Relaxed structures from a DFT study of the reaction O-H* + O-Si(nPr)Cl2* → (O)2Si(nPr)Cl* + HCl (later ligand exchange; following O-H* + Si(nPr)Cl3 → O-Si(nPr)Cl2* + HCl; the grafted Si is bonded to one O of the surface) on amorphous SiO2 with 4.1 OH per nm²

They can include metastable forms and reference structures, such as a clean host or a free molecule. Learned potentials proposed many of the starting structures, and made any amorphous part.

A slab (C3Cl2H18O60Si30), relaxed in r2SCAN+rVV10 with the first 34 atoms held:
113
Lattice="12.0481 0 0 -0.1842 12.0409 0 0 0 25" pbc="T T F"
H 6.495 8.504 6
H 1.397 2.37 6.221
H 5.891 4.253 6.189
H 11.44 11.547 6.235
O 0.269 11.591 6.618
O 0.771 2.226 6.933
O 8.161 3.645 7.092
H 10.633 4.226 7.212
Si 6.606 3.958 7.436
Si 6.571 8.685 7.449
Si 0.771 0.764 7.654
O 7.192 10.182 7.744
H 2.94 4.14 7.884
Si 9.444 3.98 8.027
O 5.941 2.668 8.148
O 7.549 7.546 8.092
O 5.076 8.57 8.086
O 2.237 0.405 8.21
O 6.488 5.182 8.481
O 9.145 0.083 8.704
O 11.695 0.874 8.784
O 9.067 5.368 8.81
O 3.884 10.753 8.875
O 9.703 2.679 8.951
Si 7.654 6.183 8.968
Si 7.948 10.878 9.001
Si 3.326 0.06 9.347
Si 10.2 1.178 9.301
Si 4.285 9.267 9.312
O 8.806 9.659 9.647
O 2.968 8.441 9.835
O 6.863 11.426 10.101
O 5.329 9.28 10.562
O 2.308 11.819 10.685
Si 3.015 4.294 9.33
O 3.015 5.89 9.457
O 4.472 1.164 9.66
Si 5.367 2.514 9.67
O 4.383 3.744 9.99
O 1.803 3.596 10.156
O 7.323 6.419 10.537
Si 2.853 7.019 10.569
O 6.531 2.622 10.809
O 10.345 1.09 10.903
Si 9.202 9.471 11.212
O 1.407 6.785 11.271
O 10.692 9.988 11.483
O 11.725 3.266 11.557
O 4.134 7.027 11.577
Si 1.292 3.309 11.668
O 9.002 7.96 11.718
Si 7.108 11.486 11.704
O 9.042 3.172 11.789
Si 10.449 2.349 11.927
Si 4.959 8.401 11.91
Si 7.604 2.434 12.017
Si 7.655 7.084 11.966
Si 2.013 0.281 12.142
O 7.954 0.859 12.051
O 8.187 10.363 12.1
O 1.95 1.917 12.219
O 0.337 11.785 12.371
O 6.405 7.997 12.49
O 1.68 4.573 12.646
Si 1.172 6.125 12.737
O 5.864 11.302 12.72
O 3.959 9.256 12.842
Si 11.427 10.572 12.798
O 7.941 6.051 13.171
O 11.705 6.155 13.336
O 0.236 9.316 13.348
O 2.772 11.629 13.269
O 10.727 1.81 13.416
O 7.117 2.767 13.524
O 1.959 7.174 13.712
O 10.349 11.211 13.847
Si 3.374 10.279 13.954
H 3.307 2.793 14.343
Si 1.176 8.465 14.362
Si 5.96 11.264 14.372
Si 10.296 0.667 14.482
H 8.029 10.408 14.491
Si 8.238 6.459 14.729
O 8.751 0.975 14.831
Si 11.22 6.611 14.836
O 9.715 7.151 14.779
O 6.227 0.718 14.933
Si 7.369 1.856 14.875
O 2.287 9.503 14.88
O 7.148 10.258 14.854
O 4.582 10.662 14.935
H 4.597 3.782 15.036
H 7.054 8.357 15.139
H 0.943 2.909 15.318
C 3.686 3.228 15.271
H 2.44 4.983 15.255
O 7.125 7.416 15.364
O 0.152 7.777 15.419
O 8.305 5.094 15.618
O 11.235 0.708 15.791
O 11.278 5.317 15.812
H 3.958 2.409 15.939
C 2.645 4.135 15.915
H 9.152 4.926 16.049
H 7.47 3.695 16.079
O 7.248 2.751 16.189
C 1.344 3.379 16.226
H 11.022 1.347 16.481
H 3.045 4.562 16.838
H 1.544 2.556 16.922
Si 0.003 4.425 16.93
Cl 10.532 3.263 17.725
Cl 0.675 5.649 18.408

A slab (C3Cl2H18O60Si30), relaxed in r2SCAN+rVV10 with the first 34 atoms held:
113
Lattice="12.0481 0 0 -0.1842 12.0409 0 0 0 25" pbc="T T F"
H 6.495 8.504 6
H 1.397 2.37 6.221
H 5.891 4.253 6.189
H 11.44 11.547 6.235
O 0.269 11.591 6.618
O 0.771 2.226 6.933
O 8.161 3.645 7.092
H 10.633 4.226 7.212
Si 6.606 3.958 7.436
Si 6.571 8.685 7.449
Si 0.771 0.764 7.654
O 7.192 10.182 7.744
H 2.94 4.14 7.884
Si 9.444 3.98 8.027
O 5.941 2.668 8.148
O 7.549 7.546 8.092
O 5.076 8.57 8.086
O 2.237 0.405 8.21
O 6.488 5.182 8.481
O 9.145 0.083 8.704
O 11.695 0.874 8.784
O 9.067 5.368 8.81
O 3.884 10.753 8.875
O 9.703 2.679 8.951
Si 7.654 6.183 8.968
Si 7.948 10.878 9.001
Si 3.326 0.06 9.347
Si 10.2 1.178 9.301
Si 4.285 9.267 9.312
O 8.806 9.659 9.647
O 2.968 8.441 9.835
O 6.863 11.426 10.101
O 5.329 9.28 10.562
O 2.308 11.819 10.685
Si 3.013 4.295 9.329
O 3.013 5.891 9.459
O 4.471 1.165 9.662
Si 5.365 2.517 9.669
O 4.383 3.748 9.986
O 1.806 3.593 10.155
O 7.335 6.408 10.545
Si 2.849 7.02 10.57
O 6.529 2.638 10.807
O 10.352 1.088 10.901
Si 9.195 9.473 11.216
O 1.403 6.787 11.27
O 10.69 9.981 11.479
O 11.732 3.263 11.557
O 4.128 7.031 11.58
Si 1.297 3.309 11.669
O 8.998 7.963 11.729
Si 7.11 11.497 11.705
O 9.055 3.184 11.763
Si 10.454 2.35 11.919
Si 4.956 8.404 11.91
O 7.965 0.872 12.018
Si 7.619 2.445 11.996
Si 7.653 7.084 11.974
Si 2.009 0.283 12.139
O 8.181 10.368 12.1
O 1.957 1.918 12.222
O 0.329 11.792 12.347
O 6.402 8 12.481
O 1.68 4.573 12.644
Si 1.16 6.122 12.733
O 5.863 11.351 12.729
Si 11.446 10.56 12.781
O 3.971 9.265 12.851
O 7.92 6.079 13.215
O 11.687 6.163 13.311
O 0.275 9.313 13.315
O 2.752 11.622 13.272
O 10.712 1.811 13.413
O 7.164 2.776 13.515
O 1.955 7.155 13.719
O 10.391 11.189 13.856
Si 3.364 10.278 13.959
H 3.396 2.786 14.381
Si 1.171 8.45 14.358
Si 5.932 11.337 14.381
Si 10.311 0.646 14.465
H 8.037 10.681 14.714
O 8.734 0.861 14.756
Si 11.234 6.549 14.844
Si 8.156 6.567 14.76
O 6.206 0.794 14.948
Si 7.427 1.85 14.851
O 9.709 7.021 14.86
O 2.29 9.483 14.885
O 7.142 10.369 14.889
O 4.567 10.703 14.934
H 4.665 3.838 15.017
H 7.178 8.649 15.073
C 3.782 3.255 15.29
H 2.464 4.955 15.264
O 7.172 7.701 15.302
H 1.073 2.806 15.439
O 0.12 7.777 15.395
O 11.213 0.722 15.794
O 11.443 5.244 15.763
O 7.875 5.315 15.778
C 2.723 4.134 15.942
H 4.102 2.458 15.964
H 7.7 3.7 16.003
O 7.498 2.755 16.158
C 1.461 3.341 16.316
H 11.017 1.403 16.45
H 7.447 5.624 16.584
H 3.131 4.605 16.841
Si 0.088 4.395 16.949
H 1.7 2.572 17.057
Cl 10.632 3.241 17.765
Cl 0.724 5.676 18.403

A slab (C3Cl2H18O60Si30), relaxed in r2SCAN+rVV10 with the first 34 atoms held:
113
Lattice="12.0481 0 0 -0.1842 12.0409 0 0 0 25" pbc="T T F"
H 6.495 8.504 6
H 1.397 2.37 6.221
H 5.891 4.253 6.189
H 11.44 11.547 6.235
O 0.269 11.591 6.618
O 0.771 2.226 6.933
O 8.161 3.645 7.092
H 10.633 4.226 7.212
Si 6.606 3.958 7.436
Si 6.571 8.685 7.449
Si 0.771 0.764 7.654
O 7.192 10.182 7.744
H 2.94 4.14 7.884
Si 9.444 3.98 8.027
O 5.941 2.668 8.148
O 7.549 7.546 8.092
O 5.076 8.57 8.086
O 2.237 0.405 8.21
O 6.488 5.182 8.481
O 9.145 0.083 8.704
O 11.695 0.874 8.784
O 9.067 5.368 8.81
O 3.884 10.753 8.875
O 9.703 2.679 8.951
Si 7.654 6.183 8.968
Si 7.948 10.878 9.001
Si 3.326 0.06 9.347
Si 10.2 1.178 9.301
Si 4.285 9.267 9.312
O 8.806 9.659 9.647
O 2.968 8.441 9.835
O 6.863 11.426 10.101
O 5.329 9.28 10.562
O 2.308 11.819 10.685
Si 3.011 4.295 9.33
O 3.001 5.891 9.469
O 4.471 1.166 9.662
Si 5.365 2.518 9.67
O 4.382 3.75 9.986
O 1.805 3.587 10.153
O 7.333 6.408 10.544
Si 2.844 7.023 10.578
O 6.527 2.64 10.811
O 10.356 1.091 10.9
Si 9.195 9.473 11.215
O 1.402 6.797 11.29
O 10.691 9.976 11.476
O 11.734 3.27 11.561
O 4.126 7.034 11.585
Si 1.3 3.308 11.669
O 8.999 7.961 11.728
Si 7.112 11.498 11.706
O 9.057 3.188 11.758
Si 10.456 2.355 11.917
Si 4.957 8.406 11.911
O 7.972 0.873 12.011
Si 7.624 2.445 11.995
Si 7.653 7.084 11.973
Si 2.007 0.284 12.137
O 8.182 10.368 12.099
O 1.956 1.917 12.221
O 0.327 11.791 12.341
O 6.404 8.002 12.48
O 1.691 4.573 12.642
Si 1.165 6.117 12.748
O 5.868 11.36 12.735
Si 11.452 10.554 12.776
O 3.975 9.268 12.855
O 7.916 6.078 13.212
O 11.693 6.143 13.333
O 0.29 9.308 13.299
O 2.748 11.622 13.271
O 10.71 1.812 13.408
O 7.181 2.769 13.519
O 1.957 7.144 13.743
O 10.402 11.178 13.856
Si 3.365 10.281 13.96
Si 1.174 8.452 14.358
Si 5.935 11.345 14.388
Si 10.329 0.639 14.458
H 3.475 1.857 14.686
H 3.747 3.602 14.672
O 8.75 0.839 14.753
Si 8.146 6.568 14.758
H 8.033 10.709 14.772
Si 7.454 1.844 14.853
H 1.313 3.104 14.94
Si 11.228 6.555 14.856
O 9.7 7.017 14.858
O 2.293 9.484 14.887
O 7.139 10.37 14.898
O 4.564 10.719 14.935
O 6.224 0.798 14.961
H 7.178 8.656 15.068
C 3.412 2.763 15.289
O 7.163 7.707 15.293
O 0.11 7.793 15.393
O 11.249 0.713 15.775
C 1.992 2.993 15.793
O 7.853 5.32 15.777
O 11.437 5.271 15.815
H 7.731 3.703 15.998
H 4.111 2.655 16.12
O 7.558 2.752 16.157
H 2.363 5.094 16.208
H 1.648 2.113 16.343
H 11.195 1.483 16.354
H 7.369 5.623 16.553
C 1.901 4.227 16.702
Si 0.19 4.757 17.128
H 2.47 4.068 17.623
Cl 11.121 3.2 17.887
Cl 0.198 6.226 18.541

A slab (C3Cl2H18O60Si30), relaxed in r2SCAN+rVV10 with the first 34 atoms held:
113
Lattice="12.0481 0 0 -0.1842 12.0409 0 0 0 25" pbc="T T F"
H 6.495 8.504 6
H 1.397 2.37 6.221
H 5.891 4.253 6.189
H 11.44 11.547 6.236
O 0.269 11.59 6.618
O 0.771 2.226 6.933
O 8.161 3.645 7.092
H 10.634 4.226 7.212
Si 6.606 3.958 7.436
Si 6.571 8.685 7.449
Si 0.771 0.764 7.654
O 7.192 10.182 7.744
H 2.94 4.14 7.884
Si 9.444 3.98 8.027
O 5.941 2.668 8.148
O 7.549 7.546 8.092
O 5.076 8.57 8.086
O 2.237 0.405 8.21
O 6.488 5.182 8.481
O 9.145 0.083 8.704
O 11.695 0.874 8.784
O 9.067 5.368 8.81
O 3.884 10.753 8.875
O 9.703 2.679 8.951
Si 7.654 6.183 8.968
Si 7.948 10.878 9
Si 3.326 0.06 9.346
Si 10.2 1.178 9.301
Si 4.285 9.267 9.312
O 8.806 9.659 9.647
O 2.968 8.441 9.835
O 6.863 11.426 10.101
O 5.329 9.28 10.562
O 2.308 11.819 10.685
Si 3.014 4.294 9.329
O 3.016 5.89 9.456
O 4.472 1.164 9.66
Si 5.367 2.514 9.671
O 4.382 3.744 9.99
O 1.802 3.597 10.154
O 7.323 6.42 10.537
Si 2.853 7.019 10.568
O 6.528 2.623 10.812
O 10.344 1.09 10.903
Si 9.202 9.472 11.212
O 1.407 6.785 11.268
O 10.692 9.99 11.484
O 11.724 3.266 11.556
O 4.134 7.026 11.576
Si 1.291 3.31 11.666
O 9.003 7.961 11.719
Si 7.108 11.485 11.705
O 9.04 3.173 11.785
Si 10.447 2.351 11.925
Si 4.959 8.401 11.91
Si 7.603 2.435 12.017
Si 7.656 7.085 11.966
Si 2.013 0.283 12.142
O 7.951 0.86 12.051
O 8.188 10.364 12.099
O 1.951 1.918 12.218
O 0.335 11.789 12.369
O 6.405 7.996 12.491
O 1.679 4.574 12.644
Si 1.17 6.126 12.735
O 5.864 11.298 12.721
O 3.958 9.255 12.841
Si 11.428 10.575 12.798
O 7.943 6.051 13.17
O 11.703 6.157 13.333
O 0.238 9.319 13.346
O 2.771 11.629 13.269
O 10.721 1.814 13.416
O 7.122 2.768 13.527
O 1.958 7.176 13.707
O 10.353 11.214 13.851
Si 3.373 10.278 13.952
H 3.316 2.881 14.344
Si 1.175 8.466 14.359
Si 5.959 11.263 14.373
Si 10.298 0.671 14.483
H 8.038 10.435 14.551
Si 8.24 6.451 14.729
O 8.751 0.968 14.834
Si 11.224 6.608 14.836
O 9.717 7.143 14.785
O 6.226 0.719 14.93
Si 7.371 1.854 14.876
O 2.286 9.503 14.879
O 7.143 10.257 14.863
O 4.581 10.661 14.934
H 4.584 3.935 14.978
H 7.052 8.345 15.14
C 3.707 3.346 15.252
H 2.393 5.049 15.25
H 0.994 2.898 15.394
O 7.126 7.405 15.368
O 0.152 7.777 15.417
O 8.31 5.082 15.61
O 11.24 0.719 15.79
O 11.294 5.312 15.809
H 4.037 2.549 15.922
C 2.649 4.219 15.916
H 7.467 3.689 16.082
H 9.148 4.922 16.059
O 7.251 2.745 16.194
C 1.387 3.42 16.277
H 11.03 1.362 16.477
H 3.059 4.676 16.82
H 1.629 2.638 17.004
Si 0.018 4.449 16.951
Cl 10.558 3.271 17.743
Cl 0.648 5.706 18.419

A slab (C3Cl2H18O60Si30), relaxed in r2SCAN+rVV10 with the first 34 atoms held:
113
Lattice="12.0481 0 0 -0.1842 12.0409 0 0 0 27.5" pbc="T T F"
H 6.495 8.504 6
H 1.397 2.37 6.221
H 5.891 4.253 6.189
H 11.44 11.547 6.236
O 0.269 11.59 6.618
O 0.771 2.226 6.933
O 8.161 3.645 7.092
H 10.634 4.226 7.212
Si 6.606 3.958 7.436
Si 6.571 8.685 7.449
Si 0.771 0.764 7.654
O 7.192 10.182 7.744
H 2.94 4.14 7.884
Si 9.444 3.98 8.027
O 5.941 2.668 8.148
O 7.549 7.546 8.092
O 5.076 8.57 8.086
O 2.237 0.405 8.21
O 6.488 5.182 8.481
O 9.145 0.083 8.704
O 11.695 0.874 8.784
O 9.067 5.368 8.81
O 3.884 10.753 8.875
O 9.703 2.679 8.951
Si 7.654 6.183 8.968
Si 7.948 10.878 9
Si 3.326 0.06 9.346
Si 10.2 1.178 9.301
Si 4.285 9.267 9.312
O 8.806 9.659 9.647
O 2.968 8.441 9.835
O 6.863 11.426 10.101
O 5.329 9.28 10.562
O 2.308 11.819 10.685
Si 3.014 4.294 9.33
O 3.016 5.89 9.456
O 4.472 1.164 9.66
Si 5.367 2.514 9.671
O 4.382 3.744 9.99
O 1.802 3.596 10.154
O 7.324 6.42 10.537
Si 2.853 7.019 10.568
O 6.529 2.623 10.811
O 10.344 1.089 10.903
Si 9.202 9.472 11.212
O 1.406 6.785 11.268
O 10.692 9.99 11.483
O 11.724 3.266 11.555
O 4.134 7.026 11.576
Si 1.291 3.31 11.666
O 9.003 7.96 11.718
Si 7.108 11.485 11.705
O 9.041 3.173 11.785
Si 10.448 2.35 11.925
Si 4.959 8.401 11.91
Si 7.604 2.434 12.018
Si 7.656 7.084 11.966
Si 2.013 0.282 12.142
O 7.952 0.86 12.052
O 8.188 10.363 12.099
O 1.95 1.918 12.218
O 0.336 11.788 12.37
O 6.405 7.996 12.49
O 1.679 4.574 12.644
Si 1.171 6.126 12.735
O 5.864 11.298 12.72
O 3.958 9.255 12.841
Si 11.427 10.575 12.798
O 7.944 6.051 13.17
O 11.704 6.156 13.334
O 0.235 9.319 13.348
O 2.772 11.629 13.269
O 10.723 1.814 13.415
O 7.122 2.769 13.526
O 1.958 7.177 13.707
O 10.35 11.214 13.849
Si 3.374 10.278 13.953
H 3.321 2.891 14.335
Si 1.175 8.466 14.36
Si 5.96 11.263 14.372
Si 10.298 0.671 14.483
H 8.036 10.426 14.532
Si 8.24 6.452 14.729
O 8.753 0.973 14.836
Si 11.223 6.608 14.837
O 9.716 7.145 14.784
O 6.228 0.718 14.929
Si 7.37 1.855 14.876
O 2.286 9.504 14.879
O 7.145 10.257 14.86
O 4.582 10.661 14.934
H 4.584 3.943 14.981
H 7.052 8.347 15.139
C 3.707 3.35 15.248
H 2.392 5.053 15.254
H 0.989 2.906 15.372
O 7.126 7.407 15.367
O 0.153 7.777 15.418
O 8.308 5.084 15.612
O 11.242 0.714 15.788
O 11.29 5.312 15.81
H 4.036 2.55 15.914
C 2.646 4.217 15.914
H 7.464 3.691 16.082
H 9.149 4.92 16.054
O 7.246 2.747 16.193
C 1.381 3.416 16.262
H 11.036 1.357 16.476
H 3.051 4.667 16.824
Si 0.014 4.442 16.945
H 1.621 2.624 16.98
Cl 10.553 3.262 17.733
Cl 0.649 5.687 18.421

A slab (C3ClH17O60Si30), relaxed in r2SCAN+rVV10 with the first 34 atoms held:
111
Lattice="12.0481 0 0 -0.1842 12.0409 0 0 0 27.5" pbc="T T F"
H 6.495 8.504 6
H 1.397 2.37 6.221
H 5.891 4.253 6.189
H 11.44 11.547 6.236
O 0.269 11.59 6.618
O 0.771 2.226 6.933
O 8.161 3.645 7.092
H 10.634 4.226 7.212
Si 6.606 3.958 7.436
Si 6.571 8.685 7.449
Si 0.771 0.764 7.654
O 7.192 10.182 7.744
H 2.94 4.14 7.884
Si 9.444 3.98 8.027
O 5.941 2.668 8.148
O 7.549 7.546 8.092
O 5.076 8.57 8.086
O 2.237 0.405 8.21
O 6.488 5.182 8.481
O 9.145 0.083 8.704
O 11.695 0.874 8.784
O 9.067 5.368 8.81
O 3.884 10.753 8.875
O 9.703 2.679 8.951
Si 7.654 6.183 8.968
Si 7.948 10.878 9
Si 3.326 0.06 9.346
Si 10.2 1.178 9.301
Si 4.285 9.267 9.312
O 8.806 9.659 9.647
O 2.968 8.441 9.835
O 6.863 11.426 10.101
O 5.329 9.28 10.562
O 2.308 11.819 10.685
Si 3.017 4.3 9.332
O 3.016 5.896 9.463
O 4.47 1.164 9.66
Si 5.364 2.514 9.665
O 4.386 3.748 9.988
O 1.809 3.606 10.162
O 7.326 6.404 10.542
Si 2.849 7.022 10.578
O 6.541 2.616 10.788
O 10.353 1.093 10.902
Si 9.194 9.467 11.214
O 1.408 6.79 11.288
O 10.679 9.997 11.492
O 11.734 3.277 11.55
O 4.132 7.034 11.583
Si 1.301 3.324 11.677
O 8.997 7.953 11.712
Si 7.111 11.493 11.703
O 9.052 3.181 11.765
Si 10.46 2.362 11.915
Si 4.962 8.404 11.913
O 7.97 0.863 12.043
Si 7.618 2.438 11.988
Si 7.655 7.071 11.973
Si 2.012 0.295 12.137
O 8.179 10.359 12.104
O 1.959 1.927 12.216
O 0.329 11.809 12.366
O 6.409 7.993 12.489
O 1.684 4.584 12.656
O 5.866 11.328 12.721
Si 1.177 6.135 12.762
Si 11.428 10.589 12.793
O 3.975 9.268 12.851
O 7.934 6.05 13.198
O 0.261 9.349 13.334
O 2.765 11.637 13.267
O 10.73 1.825 13.405
O 11.713 6.174 13.362
O 7.12 2.787 13.485
O 1.969 7.194 13.722
O 10.362 11.229 13.867
Si 3.383 10.295 13.954
Si 1.186 8.486 14.357
H 8.016 10.385 14.437
Si 5.964 11.294 14.373
Si 10.297 0.7 14.479
Si 8.259 6.534 14.731
O 9.692 7.323 14.658
O 8.763 1.04 14.842
Si 7.367 1.9 14.846
Si 11.174 6.696 14.823
O 6.242 0.749 14.931
O 2.292 9.529 14.885
O 7.152 10.287 14.854
O 4.584 10.699 14.936
H 7.036 8.386 15.183
O 7.112 7.439 15.377
O 0.139 7.834 15.41
O 8.495 5.233 15.705
O 11.173 0.853 15.829
O 11.088 5.453 15.855
H 11.847 0.204 16.034
H 7.445 3.785 15.986
O 7.199 2.856 16.116
H 10.039 2.704 16.812
Si 9.772 5.098 16.764
H 0.516 2.903 17.312
C 9.866 3.462 17.582
H 0.487 4.571 17.874
H 8.874 3.249 17.993
C 0.312 3.538 18.177
Cl 9.561 6.585 18.163
C 10.936 3.329 18.678
H 1.038 3.296 18.955
H 10.846 2.327 19.107
H 10.72 4.03 19.488

A slab (C3ClH17O60Si30), relaxed in r2SCAN+rVV10 with the first 34 atoms held:
111
Lattice="12.0481 0 0 -0.1842 12.0409 0 0 0 27.5" pbc="T T F"
H 6.495 8.504 6
H 1.397 2.37 6.221
H 5.891 4.253 6.189
H 11.44 11.547 6.236
O 0.269 11.59 6.618
O 0.771 2.226 6.933
O 8.161 3.645 7.092
H 10.634 4.226 7.212
Si 6.606 3.958 7.436
Si 6.571 8.685 7.449
Si 0.771 0.764 7.654
O 7.192 10.182 7.744
H 2.94 4.14 7.884
Si 9.444 3.98 8.027
O 5.941 2.668 8.148
O 7.549 7.546 8.092
O 5.076 8.57 8.086
O 2.237 0.405 8.21
O 6.488 5.182 8.481
O 9.145 0.083 8.704
O 11.695 0.874 8.784
O 9.067 5.368 8.81
O 3.884 10.753 8.875
O 9.703 2.679 8.951
Si 7.654 6.183 8.968
Si 7.948 10.878 9
Si 3.326 0.06 9.346
Si 10.2 1.178 9.301
Si 4.285 9.267 9.312
O 8.806 9.659 9.647
O 2.968 8.441 9.835
O 6.863 11.426 10.101
O 5.329 9.28 10.562
O 2.308 11.819 10.685
Si 3.016 4.3 9.331
O 3.012 5.896 9.464
O 4.47 1.165 9.659
Si 5.363 2.515 9.665
O 4.386 3.749 9.987
O 1.808 3.605 10.161
O 7.326 6.405 10.542
Si 2.846 7.023 10.578
O 6.537 2.614 10.791
O 10.353 1.098 10.902
Si 9.198 9.471 11.215
O 1.405 6.79 11.291
O 11.733 3.285 11.547
O 10.681 10 11.498
O 4.131 7.033 11.583
Si 1.301 3.324 11.676
O 8.999 7.955 11.713
Si 7.112 11.493 11.702
O 9.046 3.187 11.752
Si 10.456 2.371 11.91
Si 4.961 8.404 11.912
O 7.969 0.863 12.047
Si 7.618 2.438 11.988
Si 7.656 7.076 11.968
Si 2.012 0.294 12.14
O 8.175 10.356 12.101
O 1.957 1.927 12.214
O 0.331 11.807 12.372
O 6.406 7.987 12.492
O 1.689 4.584 12.656
O 5.867 11.322 12.718
Si 1.182 6.134 12.766
Si 11.416 10.602 12.807
O 3.976 9.267 12.851
O 7.943 6.052 13.193
O 2.777 11.639 13.261
O 10.714 1.847 13.404
O 11.721 6.152 13.385
O 0.237 9.352 13.356
O 7.128 2.791 13.487
O 1.962 7.204 13.722
O 10.329 11.249 13.849
Si 3.385 10.298 13.953
Si 1.183 8.499 14.364
Si 5.969 11.287 14.368
Si 10.301 0.714 14.481
H 8.033 10.409 14.46
Si 8.271 6.525 14.721
O 9.707 7.308 14.68
Si 7.362 1.9 14.85
Si 11.195 6.691 14.839
O 7.158 10.28 14.849
O 6.245 0.742 14.923
O 8.766 1.055 14.866
O 2.298 9.531 14.884
O 4.593 10.688 14.935
H 7.044 8.379 15.156
O 7.139 7.44 15.387
O 0.152 7.831 15.426
O 8.503 5.225 15.704
O 11.28 0.737 15.761
O 11.106 5.476 15.911
H 7.42 3.774 15.998
O 7.14 2.855 16.115
H 11.246 1.515 16.326
Si 9.764 5.145 16.782
Cl 9.981 3.228 17.462
H 9.865 7.3 17.82
H 7.432 6.827 17.897
C 9.511 6.325 18.179
H 7.394 4.39 18.486
C 8.071 6.454 18.701
H 10.192 6.04 18.989
C 7.497 5.158 19.256
H 8.059 7.221 19.481
H 6.505 5.325 19.678
H 8.133 4.746 20.044

A slab (C3ClH17O60Si30), relaxed in r2SCAN+rVV10 with the first 34 atoms held:
111
Lattice="12.0481 0 0 -0.1842 12.0409 0 0 0 27.5" pbc="T T F"
H 6.495 8.504 6
H 1.397 2.37 6.221
H 5.891 4.253 6.189
H 11.44 11.547 6.236
O 0.269 11.59 6.618
O 0.771 2.226 6.933
O 8.161 3.645 7.092
H 10.634 4.226 7.212
Si 6.606 3.958 7.436
Si 6.571 8.685 7.449
Si 0.771 0.764 7.654
O 7.192 10.182 7.744
H 2.94 4.14 7.884
Si 9.444 3.98 8.027
O 5.941 2.668 8.148
O 7.549 7.546 8.092
O 5.076 8.57 8.086
O 2.237 0.405 8.21
O 6.488 5.182 8.481
O 9.145 0.083 8.704
O 11.695 0.874 8.784
O 9.067 5.368 8.81
O 3.884 10.753 8.875
O 9.703 2.679 8.951
Si 7.654 6.183 8.968
Si 7.948 10.878 9
Si 3.326 0.06 9.346
Si 10.2 1.178 9.301
Si 4.285 9.267 9.312
O 8.806 9.659 9.647
O 2.968 8.441 9.835
O 6.863 11.426 10.101
O 5.329 9.28 10.562
O 2.308 11.819 10.685
Si 3.015 4.3 9.332
O 3.008 5.896 9.467
O 4.47 1.165 9.66
Si 5.364 2.515 9.666
O 4.385 3.749 9.987
O 1.808 3.604 10.162
O 7.325 6.408 10.54
Si 2.847 7.024 10.581
O 6.539 2.618 10.791
O 10.353 1.094 10.902
Si 9.196 9.468 11.214
O 1.408 6.793 11.298
O 10.682 9.999 11.488
O 11.734 3.278 11.555
O 4.133 7.034 11.583
Si 1.302 3.325 11.678
O 8.999 7.954 11.711
Si 7.111 11.492 11.703
O 9.051 3.18 11.769
Si 10.46 2.361 11.916
Si 4.963 8.403 11.913
O 7.968 0.863 12.043
Si 7.616 2.438 11.991
Si 7.657 7.072 11.97
Si 2.015 0.296 12.137
O 8.182 10.36 12.104
O 1.96 1.928 12.218
O 0.333 11.809 12.369
O 6.41 7.991 12.49
O 1.688 4.584 12.658
O 5.869 11.323 12.723
Si 1.181 6.134 12.772
O 3.975 9.269 12.85
Si 11.43 10.589 12.791
O 7.941 6.043 13.186
O 0.263 9.346 13.328
O 2.771 11.641 13.266
O 10.73 1.821 13.405
O 11.722 6.163 13.386
O 7.118 2.785 13.489
O 1.971 7.196 13.731
O 10.365 11.228 13.865
Si 3.385 10.297 13.952
Si 1.187 8.491 14.358
H 8.019 10.376 14.443
Si 5.968 11.287 14.375
Si 10.295 0.697 14.48
Si 8.268 6.511 14.721
O 9.696 7.31 14.661
O 8.761 1.036 14.841
Si 7.364 1.895 14.849
Si 11.182 6.7 14.842
O 6.241 0.743 14.933
O 2.291 9.537 14.883
O 7.153 10.279 14.857
O 4.587 10.694 14.937
H 7.037 8.35 15.193
O 7.114 7.402 15.377
O 0.141 7.849 15.415
O 8.517 5.195 15.672
O 11.149 0.85 15.843
O 11.107 5.477 15.902
H 11.917 0.298 15.991
H 7.45 3.772 15.996
O 7.2 2.844 16.126
H 9.725 2.687 16.787
Si 9.77 5.089 16.765
H 0.041 3.228 17.328
C 9.952 3.44 17.545
C 11.348 3.161 18.129
Cl 9.435 6.579 18.137
H 9.18 3.329 18.313
H 11.359 2.122 18.466
H 11.87 5.11 18.954
C 11.746 4.076 19.28
H 0.644 3.755 19.718
H 10.99 4.07 20.068
